Computed properties of Ti3NbCu2Al6 (R3m)

This crystal was modelled from Nb2CuAl3 (R-3m; itself a constructed crystal) by replacing 75% of the Nb by Ti in an ordered pattern.

Method
We optimised the atoms and lattice with plane-wave r2SCAN, keeping the symmetry. For comparison we relaxed it with the hybrid HSE06, PBEsol and the machine-learned potential PET-OMat-S.

Computing times, on virtual CPUs of a shared AMD EPYC server
Method | k-points | One run
r2SCAN | 8×8×8 | 2.8 min on 1 CPU
PBEsol | 8×8×8 | 1.8 min on 1 CPU
r2SCAN+D3(BJ)-ATM | 8×8×8 | 2.1 min on 1 CPU
HSE06 | 8×8×8 | 95 s on 12 CPUs
PET-OMat-S | n/a | under 1 s on 1 CPU
One run is the wall time to compute the 12-atom cell from scratch, at fixed geometry with those k-points, plus any analysis of its bands, orbitals and charges, which differs between methods.

HSE06 tends to make a metal's bands too wide and its moments too large, so a GGA is often nearer to measurement. The density of states is a broadened average over interpolated bands, and can be 20% or more from the value at the Fermi level itself.

Structure
The crystal is trigonal (R3m). Its primitive cell in POSCAR format:
Ti3NbCu2Al6
1.0
-5.124 0 0
-2.562 -4.4375 0
2.562 -1.4792 7.94
Al Cu Ti Nb
6 2 3 1
Direct
0.9993 0.2509 0.2496
0.0001 0.75 0.7502
0.9993 0.7498 0.2496
0.0001 0.2499 0.7502
0.5005 0.7498 0.2496
0.5001 0.2499 0.7502
0.0004 0.9998 0.0006
0.9998 0.5001 0.4996
0.3791 0.8105 0.5686
0.3762 0.3119 0.0643
0.6231 0.1885 0.4346
0.6221 0.689 0.9331

Stability
At 0 K, r2SCAN finds no imaginary vibration at the zone centre. Its r2SCAN energy of mixing from Nb2CuAl3 and Ti2CuAl3 in the R-3m structure is +18 meV/atom.

Properties
Property | r2SCAN | HSE06 | PBEsol | PET-OMat-S
Formation energy (eV/atom) | −0.443 | −0.412 | −0.387 | −0.393
Volume per atom (Å³) | 15.04 | 15.07 | 14.87 | 15.33
Bulk modulus (GPa) | n/a | n/a | n/a | 123
Density of states within 0.4 eV of E_F (states/eV per atom) | 0.71 | 0.53 | 0.78 | n/a

It has no band gap in r2SCAN, and the states at the Fermi level are mainly Ti d. It has none in HSE06 either.